Relaxed point defects in ScCuW2O8 (C2/c)

Each is one defect in a periodic cell, named by the atoms that it adds and removes. Nearby atoms may have rearranged, and its site needn't be the most stable one. Unless it was free, the lattice is the bulk crystal's, which may come from another functional.

W in place of one O atom (Cu8O63Sc8W17, charge -2), loosely relaxed in r2SCAN:
96
Lattice="-0.1741 0 9.8983 9.4364 0 4.9493 0 11.5779 0" pbc="T T T"
W 2.249 0.983 1.308
Cu 0.092 9.742 1.372
O 3.605 7.96 1.989
O 3.578 2.226 2.074
O 3.29 10.956 2.076
O 3.409 5.169 2.187
O 1.348 6.4 2.814
O 0.998 0.569 2.856
O 1.092 3.689 2.875
O 1.079 9.475 3.122
W 2.207 2.04 3.649
Sc 4.94 1.966 3.643
Sc 0.062 7.876 3.644
W 2.39 4.785 3.721
Cu 4.705 7.683 3.701
W 2.325 10.88 3.899
O 8.267 3.691 4.388
O 3.594 9.634 4.409
O 3.592 3.516 4.494
O 8.328 9.341 4.501
O 8.114 0.542 4.648
O 8.1 6.424 4.622
O 3.387 6.336 4.674
O 6.032 5.186 5.219
O 1.293 5.111 5.279
O 6.034 10.929 5.258
O 5.908 2.063 5.435
O 1.031 2.219 5.363
O 1.129 7.842 5.448
O 5.795 7.973 5.442
O 1.117 10.908 5.417
W 2.293 0.829 6.044
Sc 9.391 3.884 6.104
Sc 4.599 9.716 6.15
W 7.127 0.954 6.194
Sc -0.078 3.828 6.187
Cu 4.679 3.836 6.218
W 2.371 6.788 6.2
W 6.954 6.805 6.171
O 3.538 1.967 6.84
O 8.232 2.215 6.862
O 8.184 7.858 6.941
O 3.505 7.99 6.905
O 8.017 5.129 7.072
O 3.323 5.185 7.135
O 3.297 10.92 7.141
O 8.007 10.935 7.128
O 5.95 6.373 7.713
O 1.193 0.544 7.781
O 5.993 0.602 7.755
O 1.261 6.411 7.764
O 5.766 3.59 7.941
O 1.097 3.669 7.898
O 5.774 9.407 7.886
O 0.996 9.34 7.995
Cu -0.082 1.831 8.642
Sc 4.548 1.832 8.618
W 6.909 4.799 8.64
Cu 8.875 1.925 8.704
W 2.324 4.751 8.668
Sc -0.111 7.686 8.674
Cu 4.574 7.715 8.679
W 6.984 10.486 8.667
W 2.08 10.632 8.665
O 3.482 3.573 9.378
O 8.146 3.707 9.415
O 8.125 9.314 9.4
O 3.37 9.533 9.435
O 7.993 6.458 9.541
O 7.995 0.472 9.62
O 3.227 0.688 9.605
O 3.271 6.362 9.607
O 1.206 5.141 10.22
O 5.93 5.219 10.199
O 5.915 10.902 10.225
O 1.128 11.012 10.242
O 5.807 2.053 10.369
O 0.942 2.18 10.426
O 1.033 7.872 10.423
O 5.718 7.997 10.411
W 7.026 0.97 11.139
Cu 4.578 3.928 11.094
W 6.923 6.842 11.075
W 2.276 6.79 11.158
Cu 9.292 9.62 11.16
Sc 4.463 9.716 11.155
O 8.182 2.154 11.864
O 8.146 7.914 11.889
O 8.002 5.176 12.017
O 7.974 10.944 12.09
O 5.921 0.562 12.679
O 5.929 6.392 12.651
O 5.739 3.629 12.809
O 5.772 9.436 12.846
W 6.869 4.827 13.561
W 7.002 10.491 13.63

W in place of one O atom (Cu8O63Sc8W17, charge -4), loosely relaxed in r2SCAN:
96
Lattice="-0.1741 0 9.8983 9.4364 0 4.9493 0 11.5779 0" pbc="T T T"
W 2.286 0.996 1.348
Cu 0.12 9.754 1.389
O 3.612 7.955 1.966
O 3.626 2.265 2.057
O 3.355 10.988 2.102
O 3.401 5.173 2.169
O 1.33 6.395 2.794
O 1.005 0.596 2.881
O 0.999 3.696 2.905
O 1.11 9.439 3.098
W 2.21 2.114 3.638
Sc 0.082 7.895 3.633
Sc 4.889 1.91 3.707
W 2.379 4.777 3.7
Cu 4.682 7.712 3.704
W 2.368 10.911 3.899
O 8.259 3.695 4.395
O 3.547 9.5 4.405
O 3.627 3.511 4.489
O 8.33 9.344 4.497
O 8.131 0.541 4.642
O 8.094 6.428 4.613
O 3.393 6.333 4.685
O 6.016 5.182 5.226
O 6.04 10.946 5.237
O 1.296 5.095 5.292
O 5.937 2.078 5.448
O 1.036 2.191 5.371
O 5.803 7.99 5.443
O 1.141 10.88 5.416
O 1.109 7.827 5.452
W 2.311 0.794 5.994
Sc 9.398 3.868 6.107
Sc 4.546 9.762 6.086
W 7.139 0.948 6.192
Sc -0.064 3.816 6.179
Cu 4.658 3.809 6.234
W 2.38 6.784 6.191
W 6.946 6.805 6.162
O 3.525 2.002 6.876
O 8.239 2.207 6.873
O 8.181 7.849 6.938
O 3.491 8.008 6.901
O 8.003 5.122 7.065
O 3.322 5.193 7.141
O 8.01 10.922 7.117
O 3.308 10.943 7.16
O 6.001 0.601 7.75
O 5.944 6.382 7.709
O 1.201 0.545 7.807
O 1.254 6.412 7.765
O 1.082 3.673 7.909
O 5.754 9.417 7.856
O 5.763 3.586 7.95
O 1.005 9.353 8.028
Sc 4.527 1.842 8.582
W 6.906 4.805 8.635
Cu -0.056 1.854 8.661
Cu 8.869 1.921 8.722
W 2.318 4.76 8.668
Sc -0.109 7.688 8.668
Cu 4.547 7.755 8.674
W 6.97 10.477 8.652
W 2.074 10.678 8.682
O 3.48 3.586 9.375
O 8.136 3.709 9.429
O 8.107 9.296 9.379
O 3.378 9.544 9.441
O 7.992 6.447 9.544
O 7.998 0.452 9.619
O 3.243 0.696 9.613
O 3.262 6.365 9.597
O 1.197 5.145 10.221
O 5.912 5.22 10.198
O 5.918 10.892 10.223
O 5.82 2.049 10.349
O 1.151 11.021 10.285
O 0.956 2.198 10.445
O 1.023 7.868 10.411
O 5.72 7.992 10.409
W 7.025 0.971 11.133
Cu 4.58 3.909 11.096
W 6.919 6.826 11.074
Sc 4.459 9.705 11.143
W 2.266 6.788 11.155
Cu 9.308 9.597 11.153
O 8.19 2.145 11.862
O 8.148 7.905 11.886
O 7.983 5.156 12.007
O 7.989 10.931 12.079
O 5.943 0.572 12.679
O 5.918 6.389 12.654
O 5.728 3.599 12.822
O 5.778 9.445 12.836
W 6.844 4.811 13.565
W 7.014 10.498 13.617

W in place of one O atom (Cu8O63Sc8W17, charge +1, atomic moments summing to 0.9 μB), loosely relaxed in r2SCAN:
96
Lattice="-0.1741 0 9.8983 9.4364 0 4.9493 0 11.5779 0" pbc="T T T"
O 3.581 7.981 1.988
O 3.45 2.106 2.172
O 3.362 5.149 2.186
O 3.303 10.977 2.169
O 1.319 6.388 2.799
O 1.167 0.573 2.854
O 1.012 3.663 2.943
O 1.048 9.379 2.968
Sc 4.978 1.996 3.64
W 2.364 4.773 3.723
W 7.03 4.82 3.697
Cu 4.702 7.638 3.702
Sc -0.05 7.669 3.707
W 2.226 10.532 3.731
W 2.158 2.077 3.808
O 8.24 3.672 4.403
O 8.328 9.326 4.45
O 3.583 3.506 4.511
O 3.521 9.533 4.471
O 8.122 0.533 4.644
O 8.092 6.406 4.636
O 3.379 6.321 4.672
O 6.025 5.186 5.246
O 1.276 5.142 5.273
O 1.286 10.919 5.307
O 6.048 10.905 5.261
O 5.904 2.042 5.434
O 1.151 7.868 5.413
O 5.799 7.966 5.432
O 1.066 2.311 5.46
W 2.348 0.93 6.1
Sc 9.373 3.937 6.13
W 7.142 0.955 6.189
Sc -0.107 3.925 6.242
Cu 4.683 3.895 6.215
W 2.378 6.796 6.197
W 6.956 6.809 6.185
Sc 4.685 9.662 6.193
Cu 9.411 9.674 6.191
O 3.57 2.021 6.856
O 8.245 2.217 6.851
O 8.192 7.881 6.938
O 3.519 7.98 6.924
O 3.316 5.183 7.14
O 8.017 5.158 7.109
O 3.301 10.93 7.065
O 8.054 10.947 7.126
O 1.205 0.583 7.728
O 1.259 6.404 7.743
O 5.952 6.383 7.723
O 6.024 0.6 7.764
O 5.769 3.593 7.948
O 1.098 3.664 7.925
O 1.001 9.351 7.922
O 5.826 9.408 7.911
Cu -0.131 1.848 8.627
Sc -0.125 7.644 8.648
W 2.096 10.602 8.592
Sc 4.643 1.876 8.656
Cu 8.829 2.001 8.721
W 2.332 4.745 8.678
W 6.891 4.809 8.664
Cu 4.592 7.675 8.683
W 7.047 10.494 8.673
O 3.486 3.572 9.42
O 8.222 9.337 9.394
O 3.366 9.566 9.413
O 8.126 3.738 9.465
O 8.041 0.493 9.619
O 3.239 0.688 9.587
O 3.266 6.365 9.614
O 7.976 6.458 9.572
O 1.196 5.148 10.214
O 5.917 5.251 10.21
O 5.958 10.903 10.219
O 1.134 10.997 10.193
O 5.81 2.048 10.397
O 0.925 2.19 10.404
O 1.032 7.878 10.387
O 5.695 8.017 10.411
W 2.052 0.966 11.06
W 7.061 0.976 11.148
Cu 4.577 3.986 11.108
W 2.261 6.802 11.145
W 6.876 6.86 11.123
Sc 4.523 9.704 11.125
Cu 9.318 9.663 11.122
O 8.191 2.182 11.863
O 8.124 7.929 11.884
O 7.972 5.22 12.058
O 7.991 10.948 12.073
O 5.944 0.578 12.685
O 5.896 6.406 12.675
O 5.7 3.662 12.789
O 5.743 9.456 12.844
W 6.999 10.495 13.613

W in place of one O atom (Cu8O63Sc8W17, charge +3, atomic moments summing to 0.8 μB), loosely relaxed in r2SCAN:
96
Lattice="-0.1741 0 9.8983 9.4364 0 4.9493 0 11.5779 0" pbc="T T T"
W 2.246 0.817 1.239
W 2.492 3.489 1.49
O 3.589 8.039 1.973
O 3.507 5.188 2.051
O 3.384 11.037 2.199
O 1.33 0.644 2.849
O 1.406 6.38 2.78
O 1.119 3.591 2.883
O 1.096 9.417 2.946
W 6.995 4.812 3.681
Sc -0.057 7.66 3.658
Cu 4.718 7.682 3.694
Sc 4.761 1.847 3.792
W 2.515 4.749 3.767
W 2.221 10.558 3.774
O 8.221 3.661 4.386
O 8.306 9.376 4.433
O 3.621 3.569 4.535
O 3.473 9.478 4.476
O 3.384 6.351 4.627
O 8.094 6.404 4.643
O 3.309 0.65 4.667
O 8.08 0.603 4.655
O 1.297 5.124 5.267
O 6.032 5.22 5.251
O 6.024 10.945 5.266
O 1.237 10.984 5.288
O 1.138 7.89 5.382
O 5.795 8.011 5.433
O 5.86 2.101 5.482
O 1.042 2.222 5.451
W 2.331 6.807 6.149
W 7.109 0.981 6.209
W 2.192 1.062 6.203
Cu 4.735 3.892 6.213
Sc 9.141 3.869 6.152
W 6.935 6.841 6.178
Sc 4.653 9.686 6.2
Cu 9.368 9.69 6.17
O 3.504 7.95 6.897
O 8.205 7.906 6.915
O 3.41 2.119 7.004
O 8.222 2.185 6.975
O 3.367 5.136 7.094
O 8.009 5.197 7.132
O 3.243 10.934 7.115
O 8.055 10.992 7.121
O 1.204 0.612 7.738
O 1.257 6.391 7.738
O 5.956 6.396 7.718
O 5.972 0.592 7.75
O 1.08 3.711 7.908
O 0.993 9.35 7.899
O 5.828 9.452 7.916
O 5.73 3.596 7.984
W 2.351 4.797 8.566
W 2.117 10.542 8.615
Sc 4.625 1.823 8.682
Cu 9.361 1.885 8.703
W 6.898 4.786 8.666
Cu 4.605 7.676 8.653
W 7.065 10.528 8.673
O 8.137 3.714 9.415
O 8.248 9.365 9.372
O 3.408 3.556 9.535
O 3.311 9.483 9.457
O 3.272 0.594 9.649
O 8.015 0.586 9.59
O 3.207 6.359 9.568
O 7.977 6.461 9.567
O 1.014 11.046 10.116
O 5.931 5.248 10.212
O 5.973 10.936 10.219
O 1.261 4.947 10.324
O 5.774 2.089 10.411
O 1.01 7.836 10.357
O 5.693 8.018 10.394
O 0.938 2.223 10.463
W 7.06 1.014 11.149
Cu 4.907 3.819 11.143
Sc 9.323 3.939 11.129
W 2.287 6.86 11.147
W 6.879 6.871 11.113
Sc 4.579 9.733 11.12
Cu 9.288 9.706 11.133
O 8.19 2.217 11.848
O 8.114 7.948 11.871
O 7.948 5.201 12.042
O 7.969 11.01 12.078
O 5.904 0.64 12.693
O 5.891 6.4 12.667
O 5.737 9.483 12.847
O 5.674 3.57 12.938
Cu 9.278 1.91 13.606
Sc 9.25 7.672 13.59
W 6.967 10.553 13.617

W in place of one O atom (Cu8O63Sc8W17, charge +5, atomic moments summing to 0.8 μB), loosely relaxed in r2SCAN:
96
Lattice="-0.1741 0 9.8983 9.4364 0 4.9493 0 11.5779 0" pbc="T T T"
W 2.261 0.691 1.246
O 3.606 7.956 1.967
O 3.439 5.041 2.11
O 3.393 10.997 2.208
O 1.318 0.618 2.849
O 1.368 3.634 2.772
O 1.409 6.377 2.813
O 1.092 9.407 2.958
W 6.982 4.805 3.702
Cu 4.746 7.714 3.694
Sc 4.782 1.831 3.836
W 2.205 10.543 3.807
W 2.499 4.904 3.884
O 8.224 3.681 4.424
O 3.563 3.599 4.475
O 8.299 9.401 4.452
O 3.466 9.467 4.499
O 8.098 0.629 4.643
O 3.417 6.403 4.639
O 3.299 0.643 4.67
O 8.065 6.415 4.653
O 1.257 5.135 5.253
O 6.005 5.225 5.259
O 1.226 10.98 5.309
O 6.034 10.996 5.25
O 1.029 2.23 5.426
O 1.157 7.898 5.396
O 5.777 8.03 5.45
O 5.882 2.132 5.511
W 7.163 1.013 6.205
W 2.179 1.081 6.195
Cu 4.731 3.866 6.199
Sc 9.176 3.932 6.171
W 2.353 6.875 6.215
W 6.915 6.853 6.186
Cu 9.35 9.698 6.19
Sc 4.686 9.753 6.192
O 8.188 7.912 6.92
O 3.502 8.01 6.946
O 3.405 2.151 6.977
O 8.292 2.203 6.975
O 3.338 5.156 7.053
O 8 5.214 7.13
O 3.253 10.957 7.116
O 8.059 11.008 7.119
O 1.213 0.623 7.739
O 5.995 0.59 7.731
O 5.941 6.393 7.728
O 1.257 6.43 7.761
O 1.041 3.729 7.891
O 0.983 9.352 7.885
O 5.829 9.451 7.917
O 5.711 3.593 7.992
W 2.288 4.852 8.518
Sc 4.645 1.781 8.632
Sc 9.348 7.68 8.617
W 2.126 10.532 8.587
Cu -0.128 1.922 8.655
Cu 9.367 1.853 8.693
W 6.885 4.784 8.656
Cu 4.616 7.686 8.677
W 7.062 10.532 8.669
O 8.149 3.708 9.372
O 8.245 9.372 9.38
O 3.363 3.548 9.513
O 3.299 9.472 9.452
O 3.286 0.567 9.648
O 7.998 0.589 9.596
O 3.23 6.319 9.576
O 7.977 6.449 9.577
O 1.001 11.035 10.104
O 5.937 5.235 10.214
O 5.961 10.934 10.212
O 1.247 4.965 10.291
O 5.743 2.085 10.399
O 0.99 2.202 10.449
O 1.028 7.818 10.372
O 5.705 8.001 10.397
W 7.035 1.007 11.142
Cu 4.948 3.8 11.125
Sc 9.245 3.888 11.123
W 2.275 6.806 11.137
W 6.89 6.855 11.123
Sc 4.595 9.685 11.106
Cu 9.262 9.713 11.141
W 2.428 3.323 11.21
O 8.158 2.214 11.856
O 8.117 7.935 11.885
O 7.936 5.183 12.055
O 7.955 11.017 12.073
O 5.888 0.632 12.689
O 5.883 6.38 12.668
O 5.736 9.471 12.859
O 5.665 3.559 12.956
Sc 9.207 7.713 13.634
W 6.956 10.564 13.61

W in place of one O atom (Cu8O63Sc8W17, charge -1, atomic moments summing to 0.9 μB), loosely relaxed in r2SCAN:
96
Lattice="-0.1741 0 9.8983 9.4364 0 4.9493 0 11.5779 0" pbc="T T T"
W 2.23 0.983 1.285
Cu 0.059 9.732 1.326
O 3.599 7.969 1.993
O 3.566 2.199 2.087
O 3.286 10.951 2.109
O 3.404 5.166 2.186
O 1.34 6.393 2.809
O 1.002 0.557 2.852
O 1.089 3.669 2.899
O 1.05 9.453 3.073
Sc 4.959 1.996 3.637
W 2.206 2.023 3.666
W 2.396 4.776 3.723
Cu 4.709 7.671 3.699
Sc 0.017 7.795 3.662
W 2.267 10.741 3.838
O 8.272 3.689 4.395
O 3.562 9.614 4.447
O 3.596 3.514 4.5
O 8.325 9.341 4.489
O 8.109 0.544 4.649
O 8.104 6.424 4.628
O 3.386 6.334 4.67
O 6.037 5.188 5.221
O 1.294 5.116 5.274
O 6.032 10.921 5.262
O 5.897 2.059 5.444
O 1.026 2.236 5.374
O 1.131 7.848 5.434
O 5.794 7.97 5.439
O 1.171 10.884 5.406
W 2.296 0.874 6.047
Sc 9.39 3.903 6.119
W 7.125 0.957 6.196
Sc -0.084 3.854 6.192
Cu 4.685 3.851 6.218
W 2.371 6.79 6.196
W 6.951 6.802 6.175
Sc 4.635 9.69 6.178
O 3.526 1.987 6.843
O 8.23 2.218 6.858
O 8.183 7.86 6.942
O 3.505 7.987 6.908
O 8.017 5.136 7.082
O 3.321 5.189 7.134
O 3.297 10.928 7.106
O 8.01 10.935 7.128
O 5.95 6.374 7.714
O 1.201 0.568 7.753
O 5.996 0.598 7.761
O 1.261 6.415 7.757
O 5.762 3.59 7.943
O 1.098 3.671 7.899
O 5.789 9.4 7.905
O 1 9.355 7.982
Cu -0.086 1.836 8.641
Sc 4.567 1.839 8.635
W 6.902 4.798 8.646
W 2.093 10.636 8.647
Cu 8.873 1.931 8.701
W 2.324 4.752 8.667
Sc -0.111 7.683 8.67
Cu 4.575 7.71 8.684
W 7.005 10.488 8.674
O 3.482 3.575 9.383
O 8.142 3.711 9.42
O 8.158 9.322 9.405
O 3.374 9.546 9.423
O 7.993 6.462 9.545
O 8.004 0.475 9.624
O 3.227 0.686 9.605
O 3.272 6.367 9.609
O 1.207 5.144 10.219
O 5.933 5.229 10.203
O 5.925 10.903 10.225
O 1.129 11.008 10.226
O 5.808 2.053 10.373
O 0.939 2.191 10.427
O 1.035 7.874 10.416
O 5.716 8.007 10.416
W 7.033 0.974 11.145
Cu 4.578 3.935 11.096
W 6.916 6.851 11.088
Sc 4.483 9.712 11.145
W 2.276 6.794 11.155
Cu 9.295 9.634 11.155
O 8.183 2.164 11.865
O 8.146 7.923 11.886
O 8.005 5.193 12.025
O 7.974 10.946 12.089
O 5.924 0.569 12.682
O 5.931 6.401 12.656
O 5.746 3.645 12.801
O 5.755 9.443 12.852
W 6.882 4.831 13.569
W 6.997 10.495 13.628

W in place of one O atom (Cu8O63Sc8W17, charge -3, atomic moments summing to 0.9 μB), loosely relaxed in r2SCAN:
96
Lattice="-0.1741 0 9.8983 9.4364 0 4.9493 0 11.5779 0" pbc="T T T"
W 2.266 0.975 1.323
Cu 0.107 9.751 1.384
O 3.608 7.958 1.974
O 3.598 2.228 2.079
O 3.318 10.957 2.081
O 3.409 5.179 2.176
O 1.335 6.399 2.797
O 0.992 0.571 2.86
O 1.056 3.681 2.901
O 1.092 9.448 3.107
Sc 0.071 7.882 3.641
W 2.217 2.045 3.659
Sc 4.926 1.954 3.683
W 2.384 4.8 3.709
Cu 4.684 7.715 3.706
W 2.341 10.891 3.885
O 8.269 3.699 4.396
O 3.575 9.566 4.403
O 3.607 3.518 4.48
O 8.326 9.344 4.497
O 8.123 0.544 4.644
O 8.098 6.428 4.621
O 3.388 6.345 4.683
O 6.025 5.184 5.224
O 6.032 10.943 5.244
O 1.291 5.108 5.29
O 5.929 2.076 5.45
O 1.03 2.204 5.364
O 5.802 7.984 5.446
O 1.136 10.896 5.413
O 1.113 7.839 5.455
W 2.3 0.819 6.015
Sc 9.402 3.876 6.116
Sc 4.574 9.733 6.115
W 7.137 0.951 6.195
Sc -0.069 3.829 6.183
Cu 4.657 3.818 6.226
W 2.372 6.787 6.198
W 6.949 6.803 6.169
O 3.533 1.984 6.858
O 8.241 2.208 6.869
O 8.18 7.849 6.943
O 3.495 8 6.903
O 8.01 5.123 7.072
O 3.319 5.19 7.14
O 3.304 10.933 7.141
O 8.005 10.924 7.118
O 5.946 6.376 7.712
O 1.201 0.546 7.793
O 5.998 0.601 7.754
O 1.254 6.411 7.768
O 5.761 3.589 7.947
O 1.089 3.669 7.905
O 5.765 9.41 7.871
O 1.001 9.348 8.008
Sc 4.538 1.836 8.602
W 6.904 4.802 8.64
Cu -0.063 1.848 8.653
Cu 8.874 1.926 8.716
W 2.32 4.755 8.669
Sc -0.112 7.688 8.669
Cu 4.554 7.739 8.676
W 6.976 10.48 8.66
W 2.078 10.655 8.669
O 3.479 3.577 9.378
O 8.139 3.712 9.425
O 8.116 9.307 9.389
O 3.377 9.537 9.429
O 7.99 6.452 9.543
O 7.996 0.462 9.619
O 3.237 0.688 9.605
O 3.266 6.362 9.599
O 1.203 5.141 10.222
O 5.92 5.219 10.2
O 5.917 10.898 10.222
O 1.137 11.009 10.257
O 5.814 2.052 10.359
O 0.954 2.186 10.438
O 1.027 7.869 10.413
O 5.719 7.994 10.408
W 7.027 0.973 11.137
Cu 4.575 3.911 11.099
W 6.919 6.834 11.076
Sc 4.464 9.705 11.142
W 2.272 6.791 11.152
Cu 9.305 9.609 11.154
O 8.187 2.152 11.863
O 8.146 7.91 11.887
O 7.993 5.168 12.013
O 7.982 10.937 12.082
O 5.933 0.572 12.679
O 5.925 6.393 12.655
O 5.74 3.618 12.816
O 5.775 9.444 12.837
W 6.86 4.823 13.567
W 7.008 10.496 13.621

W in place of one Cu atom (Cu7O64Sc8W17, charge +5), loosely relaxed in r2SCAN:
96
Lattice="-0.1741 0 9.8983 9.4364 0 4.9493 0 11.5779 0" pbc="T T T"
Sc -0.021 3.931 1.236
W -0.022 9.552 1.236
W 2.291 1.06 1.283
O 3.506 2.148 1.992
O 3.536 8 1.98
O 3.372 5.265 2.14
O 3.326 10.959 2.151
O 1.276 0.592 2.792
O 1.283 6.423 2.782
O 1.189 3.682 2.934
O 1.02 9.439 2.863
Sc 4.696 1.926 3.712
W 2.376 4.767 3.728
W 7.019 4.767 3.689
Cu 4.697 7.659 3.709
W 2.28 10.609 3.754
O 3.56 3.613 4.447
O 3.476 9.467 4.435
O 8.207 3.683 4.484
O 3.279 0.613 4.6
O 8.115 0.588 4.632
O 3.353 6.395 4.627
O 8.111 6.424 4.638
O 8.37 9.439 4.562
O 1.283 5.173 5.24
O 6.021 5.266 5.274
O 1.244 10.963 5.264
O 6.062 10.961 5.268
O 1.03 2.216 5.441
O 5.889 2.152 5.43
O 1.141 7.921 5.432
O 5.857 8.001 5.437
W 7.1 1.062 6.142
W 2.145 1.038 6.183
Sc -0.107 3.942 6.186
Cu 4.652 3.944 6.203
W 2.394 6.828 6.176
W 6.945 6.762 6.155
Cu -0.109 9.684 6.187
Sc 4.707 9.653 6.156
O 3.435 2.042 6.938
O 8.285 2.171 6.907
O 3.543 7.996 6.92
O 8.301 8.043 6.856
O 8.228 10.776 7.011
O 3.302 5.211 7.113
O 8.049 5.206 7.131
O 3.274 10.879 7.085
O 1.189 0.567 7.731
O 6.119 0.566 7.734
O 1.243 6.399 7.697
O 6.019 6.436 7.737
O 5.752 3.589 7.926
O 1.075 3.667 7.905
O 5.874 9.452 7.889
O 0.984 9.374 7.95
W 2.301 4.755 8.646
Sc -0.136 7.572 8.566
W 2.204 10.535 8.568
Cu -0.139 1.88 8.666
Sc 4.609 1.893 8.66
Cu 9.353 1.887 8.651
W 6.921 4.754 8.67
Cu 4.61 7.671 8.66
Sc 9.357 7.573 8.75
W 7.016 10.536 8.75
O 3.469 3.59 9.394
O 8.149 3.669 9.411
O 8.234 9.376 9.372
O 3.346 9.454 9.43
O 3.096 0.567 9.584
O 8.026 0.568 9.588
O 3.199 6.435 9.577
O 7.975 6.403 9.62
O 1.17 5.205 10.183
O 5.919 5.214 10.201
O 5.942 10.88 10.233
O 0.988 10.776 10.306
O 5.781 2.044 10.381
O 0.934 2.17 10.413
O 5.677 7.997 10.397
O 0.918 8.04 10.463
W 7.071 1.038 11.135
Cu 4.567 3.946 11.117
W 6.826 6.828 11.141
W 2.274 6.762 11.162
Sc 4.514 9.653 11.165
O 8.187 2.218 11.873
O 8.076 7.924 11.888
O 7.94 5.175 12.077
O 7.973 10.964 12.056
O 5.94 0.614 12.719
O 5.868 6.393 12.688
O 5.662 3.613 12.867
O 5.74 9.466 12.885
W 6.936 10.608 13.567

W in place of one Cu atom (Cu7O64Sc8W17, charge +3, atomic moments summing to 1.9 μB), loosely relaxed in r2SCAN:
96
Lattice="-0.1741 0 9.8983 9.4364 0 4.9493 0 11.5779 0" pbc="T T T"
Sc -0.022 3.92 1.236
W -0.021 9.548 1.237
W 2.27 1.032 1.27
O 3.506 2.11 1.995
O 3.562 7.995 1.97
O 3.372 5.259 2.152
O 3.368 10.955 2.179
O 1.279 0.588 2.795
O 1.294 6.429 2.792
O 1.179 3.689 2.941
O 1.078 9.445 2.931
Sc 4.696 1.904 3.708
W 2.381 4.771 3.729
W 7.012 4.771 3.69
Cu 4.697 7.658 3.709
W 2.29 10.59 3.758
O 3.557 3.609 4.443
O 8.215 3.69 4.478
O 3.48 9.449 4.472
O 8.315 9.442 4.489
O 3.286 0.629 4.618
O 8.111 0.587 4.623
O 3.347 6.391 4.638
O 8.098 6.43 4.629
O 6.026 10.955 5.24
O 1.28 5.165 5.253
O 6.02 5.257 5.265
O 1.258 10.976 5.285
O 5.886 2.112 5.425
O 1.13 7.91 5.441
O 5.827 7.993 5.448
O 1.033 2.218 5.452
W 7.121 1.032 6.15
W 2.152 1.034 6.195
Sc -0.108 3.928 6.187
Cu 4.654 3.928 6.194
W 2.383 6.823 6.188
W 6.944 6.782 6.161
Cu -0.107 9.691 6.185
Sc 4.689 9.681 6.174
O 3.435 2.058 6.947
O 8.279 2.183 6.903
O 3.528 7.995 6.926
O 8.271 8.004 6.865
O 8.138 10.849 7.009
O 3.297 5.206 7.118
O 8.043 5.194 7.119
O 3.271 10.902 7.114
O 1.189 0.577 7.74
O 6.08 0.58 7.734
O 1.237 6.41 7.717
O 6.002 6.413 7.737
O 5.754 3.584 7.925
O 1.068 3.677 7.91
O 5.863 9.441 7.891
O 0.979 9.379 7.961
Cu 9.362 1.879 8.647
Sc -0.149 7.603 8.586
W 2.184 10.54 8.616
Cu -0.144 1.881 8.671
Sc 4.608 1.878 8.661
W 2.304 4.756 8.658
W 6.916 4.755 8.661
Sc 9.367 7.604 8.731
Cu 4.609 7.671 8.66
W 7.034 10.54 8.703
O 3.466 3.587 9.396
O 8.154 3.678 9.409
O 3.359 9.444 9.425
O 8.241 9.38 9.357
O 3.137 0.582 9.584
O 8.029 0.576 9.579
O 3.215 6.416 9.581
O 7.98 6.413 9.6
O 1.175 5.194 10.198
O 5.924 5.207 10.199
O 5.948 10.899 10.204
O 1.083 10.849 10.307
O 5.782 2.053 10.372
O 0.94 2.184 10.414
O 5.689 7.995 10.392
O 0.944 8.002 10.452
W 7.067 1.033 11.127
Cu 4.566 3.931 11.126
W 6.837 6.824 11.13
Sc 4.529 9.68 11.149
W 2.274 6.782 11.157
O 8.184 2.219 11.866
O 8.088 7.913 11.877
O 7.961 10.975 12.033
O 7.941 5.168 12.065
O 5.931 0.628 12.7
O 5.872 6.39 12.679
O 5.739 9.448 12.849
O 5.661 3.609 12.873
W 6.931 10.59 13.561
